Relaxed structures: Fm-3m NdTe(100) on Pmc21 AlGaN2(010) [wurtzite (10-10)]

5 cells of NdTe(100) on 6 of AlGaN2(010), with [001] along [100]; the film is strained by −0.9% and −3.7% in the plane and +0.6% along its normal. The learned potential PET-MAD placed the film on the substrate, for up to three pairs of terminations. DFT then relaxed up to 6 Å on each side of the interface, with the rest of the substrate held and the rest of the film rigid, and the same atoms of each slab alone.

The interface (48 Al, 48 Ga, 96 N, 20 Nd and 20 Te atoms), relaxed in r2SCAN+rVV10:
232
Lattice="-6.2829 0 0 -3.1415 -15.2632 0 0 0 48" pbc="T T F"
N -6.283 -13.299 7.417
N -3.141 -13.299 7.417
N -6.283 -8.211 7.417
N -3.141 -8.211 7.417
N -6.283 -3.123 7.417
N -3.141 -3.123 7.417
Ga -6.283 -15.093 7.631
Ga -3.142 -15.093 7.631
Ga -6.283 -10.006 7.631
Ga -3.142 -10.006 7.631
Ga -6.283 -4.918 7.631
Ga -3.142 -4.918 7.631
Al -7.853 -12.732 8.18
Al -4.711 -12.732 8.18
Al -7.853 -7.644 8.18
Al -4.711 -7.644 8.18
Al -4.711 -2.557 8.18
Al -1.57 -2.557 8.18
N -7.853 -10.841 8.286
N -4.712 -10.841 8.286
N -4.712 -5.753 8.286
N -1.57 -5.753 8.286
N -4.712 -0.666 8.286
N -1.57 -0.666 8.286
N -7.854 -13.368 10.022
N -4.713 -13.368 10.022
N -7.854 -8.281 10.022
N -4.713 -8.281 10.022
N -4.713 -3.193 10.022
N -1.571 -3.193 10.022
Al -7.854 -15.251 10.106
Al -4.712 -15.251 10.106
Al -7.854 -10.164 10.106
Al -4.712 -10.164 10.106
Al -4.712 -5.076 10.106
Al -1.571 -5.076 10.106
Ga -6.283 -12.733 10.949
Ga -3.142 -12.733 10.949
N -6.283 -10.764 10.931
N -3.142 -10.764 10.931
Ga -6.283 -7.645 10.949
Ga -3.142 -7.645 10.949
N -6.283 -5.677 10.931
N -3.142 -5.677 10.931
Ga -6.283 -2.558 10.949
Ga -3.142 -2.558 10.949
N -6.283 -0.589 10.931
N -3.142 -0.589 10.931
Ga -6.283 -15.261 12.789
Ga -3.142 -15.261 12.789
N -6.283 -13.3 12.818
N -3.142 -13.3 12.818
Ga -6.283 -10.173 12.789
Ga -3.142 -10.173 12.789
N -6.283 -8.212 12.818
N -3.142 -8.212 12.818
Ga -6.283 -5.086 12.789
Ga -3.142 -5.086 12.789
N -6.283 -3.124 12.818
N -3.142 -3.124 12.818
Al -7.854 -12.719 13.69
Al -4.712 -12.719 13.69
N -7.854 -10.831 13.727
N -4.712 -10.831 13.727
Al -4.712 -7.631 13.69
Al -1.571 -7.631 13.69
N -4.712 -5.743 13.727
N -1.571 -5.743 13.727
Al -4.712 -2.544 13.69
Al -1.571 -2.544 13.69
N -4.712 -0.655 13.727
N -1.571 -0.655 13.727
N -7.854 -13.374 15.455
N -4.712 -13.374 15.455
Al -7.854 -10.175 15.492
Al -4.712 -10.175 15.492
N -7.854 -8.287 15.455
N -4.712 -8.287 15.455
Al -4.712 -5.088 15.492
Al -1.571 -5.088 15.492
N -4.712 -3.199 15.455
N -1.571 -3.199 15.455
Al -4.712 0 15.492
Al -1.571 0 15.492
Ga -6.283 -12.717 16.393
Ga -3.142 -12.717 16.393
N -6.283 -10.756 16.364
N -3.142 -10.756 16.364
Ga -6.283 -7.629 16.393
Ga -3.142 -7.629 16.393
N -6.283 -5.668 16.364
N -3.142 -5.668 16.364
Ga -6.283 -2.542 16.393
Ga -3.142 -2.542 16.393
N -6.283 -0.58 16.364
N -3.142 -0.58 16.364
Ga -6.283 -15.261 18.224
Ga -3.142 -15.261 18.224
Ga -6.283 -10.173 18.224
Ga -3.142 -10.173 18.224
Ga -6.283 -5.086 18.224
Ga -3.142 -5.086 18.224
N -6.283 -13.3 18.253
N -3.142 -13.3 18.253
N -6.283 -8.212 18.253
N -3.142 -8.212 18.253
N -6.283 -3.124 18.253
N -3.142 -3.124 18.253
Al -7.854 -12.719 19.125
Al -4.712 -12.719 19.125
Al -4.712 -7.631 19.125
Al -1.571 -7.631 19.125
Al -4.712 -2.544 19.125
Al -1.571 -2.544 19.125
N -7.854 -10.831 19.162
N -4.712 -10.831 19.162
N -4.712 -5.743 19.162
N -1.571 -5.743 19.162
N -4.712 -0.655 19.162
N -1.571 -0.655 19.162
N -7.854 -13.374 20.89
N -4.712 -13.374 20.89
Al -7.854 -10.175 20.927
Al -4.712 -10.175 20.927
N -7.854 -8.287 20.89
N -4.712 -8.287 20.89
Al -4.712 -5.088 20.927
Al -1.571 -5.088 20.927
N -4.712 -3.199 20.89
N -1.571 -3.199 20.89
Al -4.712 0 20.927
Al -1.571 0 20.927
Ga -6.283 -12.717 21.829
Ga -3.142 -12.717 21.829
N -6.283 -10.756 21.799
N -3.142 -10.756 21.799
Ga -6.283 -7.629 21.829
Ga -3.142 -7.629 21.829
N -6.283 -5.668 21.799
N -3.142 -5.668 21.799
Ga -6.283 -2.542 21.829
Ga -3.142 -2.542 21.829
N -6.283 -0.58 21.799
N -3.142 -0.58 21.799
Ga -6.309 -5.078 23.646
Ga -3.108 -5.073 23.644
N -6.3 -13.315 23.679
N -3.136 -13.302 23.693
Ga -6.304 -10.173 23.666
Ga -3.116 -10.187 23.659
N -6.279 -8.217 23.698
N -3.118 -8.231 23.68
N -6.288 -3.12 23.674
N -3.134 -3.117 23.674
Ga -3.134 -0.016 23.67
Ga -0.017 -0.004 23.672
Al -4.737 -12.721 24.513
N -4.709 -10.83 24.544
Al -4.678 -7.63 24.525
N -4.707 -5.757 24.479
Al -4.712 -2.552 24.537
Al -7.84 -12.725 24.565
Al -1.576 -7.616 24.567
N -1.569 -5.73 24.625
Al -1.569 -2.531 24.569
N -4.717 -0.663 24.59
N -1.577 -0.639 24.642
N -7.855 -10.834 24.657
Al -4.689 -5.121 26.202
N -4.753 -13.395 26.277
Al -4.707 -10.129 26.281
N -4.637 -8.249 26.332
N -4.706 -3.224 26.286
N -1.567 -3.176 26.302
N -7.865 -13.429 26.389
N -7.837 -8.272 26.361
Al -4.74 -0.129 26.377
Al -7.836 -10.164 26.49
Al -1.588 -5.054 26.459
Al -1.587 -0.023 26.477
Ga -3.19 -12.611 26.92
Ga -6.234 -7.499 27.03
N -6.198 -10.698 27.217
N -6.211 -5.64 27.204
N -3.215 -5.614 27.216
Ga -6.262 -12.67 27.331
N -3.217 -10.781 27.252
Ga -6.251 -2.617 27.322
Ga -3.162 -2.612 27.339
Ga -3.094 -7.548 27.445
N -6.286 -0.567 27.387
N -3.178 -0.546 27.396
Nd -7.699 -14.42 29.142
Nd -4.698 -4.7 29.075
Nd -4.889 -10.916 29.257
Nd -1.513 -1.62 29.522
Te -5.022 -7.84 30.331
Te -4.566 -13.869 30.417
Nd -1.862 -7.872 30.378
Te -7.974 -11.054 30.464
Te -1.608 -4.753 30.462
Te -4.659 -1.871 30.62
Nd -4.76 -13.943 33.538
Nd -4.893 -7.848 33.519
Nd -1.688 -4.779 33.545
Nd -7.97 -10.921 33.559
Te -4.831 -10.896 33.633
Te -1.757 -7.85 33.604
Nd -4.785 -1.741 33.636
Te -1.641 -1.729 33.636
Te -7.908 -13.959 33.671
Te -4.831 -4.803 33.664
Te -4.837 -13.958 36.71
Te -7.979 -10.906 36.71
Te -4.837 -7.853 36.71
Te -1.696 -4.8 36.71
Te -4.837 -1.748 36.71
Nd -7.979 -13.958 36.954
Nd -4.838 -10.906 36.954
Nd -1.697 -7.853 36.954
Nd -4.838 -4.8 36.954
Nd -1.697 -1.748 36.954
Nd -4.843 -13.951 39.815
Nd -7.984 -10.898 39.815
Nd -4.843 -7.845 39.815
Nd -1.701 -4.793 39.815
Nd -4.843 -1.74 39.815
Te -7.984 -13.951 40.36
Te -4.842 -10.899 40.36
Te -1.701 -7.846 40.36
Te -4.842 -4.793 40.36
Te -1.701 -1.741 40.36

The strained slab of Fm-3m NdTe(100) alone (20 Nd and 20 Te atoms), relaxed in r2SCAN+rVV10:
40
Lattice="-6.2829 0 0 -3.1415 -15.2632 0 0 0 24" pbc="T T F"
Te -4.705 -13.951 6.772
Te -7.846 -10.898 6.771
Te -4.705 -7.846 6.771
Te -1.563 -4.793 6.771
Te -4.705 -1.74 6.772
Nd -7.846 -13.951 7.486
Nd -4.705 -10.898 7.486
Nd -7.846 -7.846 7.486
Nd -4.705 -4.793 7.486
Nd -1.563 -1.741 7.486
Nd -4.705 -13.952 10.001
Nd -7.846 -10.899 10
Nd -4.705 -7.847 10
Nd -1.563 -4.794 10.001
Nd -4.705 -1.741 10.002
Te -7.847 -13.952 10.598
Te -4.705 -10.899 10.598
Te -7.847 -7.847 10.598
Te -4.705 -4.794 10.598
Te -1.564 -1.741 10.598
Te -4.707 -13.956 13.525
Te -7.848 -10.904 13.525
Te -4.707 -7.851 13.525
Te -1.565 -4.798 13.525
Te -4.707 -1.746 13.525
Nd -7.849 -13.956 13.769
Nd -4.707 -10.904 13.769
Nd -7.849 -7.851 13.769
Nd -4.707 -4.798 13.769
Nd -1.566 -1.746 13.769
Nd -4.712 -13.949 16.63
Nd -7.854 -10.896 16.63
Nd -4.712 -7.843 16.63
Nd -1.571 -4.791 16.63
Nd -4.712 -1.738 16.63
Te -7.853 -13.949 17.175
Te -4.712 -10.897 17.175
Te -7.853 -7.844 17.175
Te -4.712 -4.791 17.175
Te -1.57 -1.739 17.175
